Relaxed surfaces of LaTeKSe (R3m)

Miller indices refer to the conventional cell with roughly a = 4.5 Å, c = 23.6 Å. A slab's termination, or an adsorbate's site, needn't be the most stable one. Unless it was free, the lattice is the bulk crystal's, which may come from another functional.

A (10-14) slab (5 K, 5 La, 5 Se and 5 Te atoms), relaxed in r2SCAN+rVV10 with the first 4 atoms held:
20
Lattice="4.5421 0 0 0 9.4208 0 0 0 28.9895" pbc="T T F"
La 2.271 2.172 14.402
Te 0 9.307 14.355
K 2.271 6.685 14.534
Se 0 4.181 14.634
Te 0 4.934 7.645
K 2.271 2.273 7.879
La 2.271 7.097 8.054
Se 0 9.133 8.136
La 0 0.004 11.135
K 0 4.464 11.193
Te 2.271 7.102 11.154
Se 2.271 1.989 11.346
Te 2.271 2.056 17.626
La 0 4.319 17.698
Se 2.271 6.351 17.831
K 0 8.87 17.767
La 2.271 6.651 20.754
Te 0 4.339 20.945
Se 0 8.507 21.04
K 2.271 1.619 21.125

A (11-20) slab (7 K, 7 La, 7 Se and 7 Te atoms), relaxed in r2SCAN+rVV10:
28
Lattice="7.8671 0 0 2.6224 7.8259 0 0 0 29.2662" pbc="T T F"
Te 7.985 6.08 7.611
K 5.165 3.637 7.748
Se 2.454 1.499 7.968
La 2.664 7.791 8.106
K 1.255 3.714 10.01
La 6.573 7.779 9.954
Se 6.56 1.554 10.107
Te 3.968 5.85 10.112
Te 7.881 5.943 12.347
Se 2.633 1.48 12.356
K 5.256 3.621 12.391
La 2.648 7.8 12.405
Se 6.582 1.513 14.633
K 1.324 3.648 14.633
Te 3.946 5.906 14.633
La 6.564 7.793 14.633
Se 2.633 1.48 16.91
K 5.256 3.621 16.875
Te 7.881 5.943 16.919
La 2.648 7.8 16.861
Se 6.56 1.554 19.159
Te 3.968 5.85 19.155
K 1.255 3.714 19.256
La 6.573 7.779 19.312
La 2.664 7.791 21.16
Se 2.454 1.499 21.298
K 5.165 3.637 21.518
Te 7.985 6.08 21.655

A (10-17) slab (12 K, 12 La, 12 Se and 12 Te atoms), relaxed in r2SCAN+rVV10 with the first 20 atoms held:
48
Lattice="9.0841 0 0 -2.271 12.0617 0 0 0 30.953" pbc="T T F"
K 2.271 1.373 12.924
K 6.813 1.373 12.924
Se 2.271 11.051 13.699
Se 6.813 11.051 13.699
La 0 9.054 14.02
La 4.542 9.054 14.02
Te 2.271 6.842 14.594
Te 6.813 6.842 14.594
K 0 4.366 15.476
K 4.542 4.366 15.476
Se 2.271 1.982 16.251
Se 6.813 1.982 16.251
La 2.271 12.048 16.572
La 6.813 12.048 16.572
Te 0 9.835 17.146
Te 4.542 9.835 17.146
K 2.271 7.359 18.029
K 6.813 7.359 18.029
Se 0 4.976 18.803
Se 4.542 4.976 18.803
K -0.001 7.115 7.894
Se 2.22 4.945 8.682
Se 6.865 4.942 8.682
La 4.54 3.05 9.103
La 0.003 2.964 9.192
Te 2.303 0.787 9.298
Te 6.781 0.817 9.32
K 2.305 10.5 10.386
K 6.778 10.515 10.38
Se -0.001 8.093 11.066
Se 4.543 8.093 11.164
La 2.293 6.108 11.448
La 6.791 6.106 11.447
Te 0.001 3.893 12.144
Te 4.541 3.871 12.096
La 2.255 2.959 19.205
La 6.829 2.96 19.206
Te 0 0.757 19.718
Te 4.542 0.734 19.764
K -0.039 10.273 20.577
K 4.581 10.272 20.575
Se 6.815 7.936 21.283
Se 2.269 7.959 21.298
La 0.003 6.065 21.521
La 4.539 6.063 21.509
Te 2.25 3.919 22.293
Te 6.834 3.922 22.293
K 4.544 1.662 23.088

A (0001) slab (4 K, 4 La, 4 Se and 4 Te atoms), relaxed in r2SCAN+rVV10 with the first 6 atoms held:
16
Lattice="4.5421 0 0 0 7.8671 0 0 0 31.2918" pbc="T T F"
Se 0 0 13.51
Se 2.271 3.934 13.51
K 0 2.622 15.646
K 2.271 6.556 15.646
Te 2.271 1.311 17.924
Te 0 5.245 17.924
K 0 0.021 8.168
Te 0 2.668 10.09
Te 2.271 6.511 10.083
La 2.271 1.33 11.944
La 0 5.231 11.976
La 2.271 3.967 19.819
La 0 7.841 19.763
Se 2.271 6.575 21.31
Se 0 2.598 21.376
K 2.271 1.276 23.106
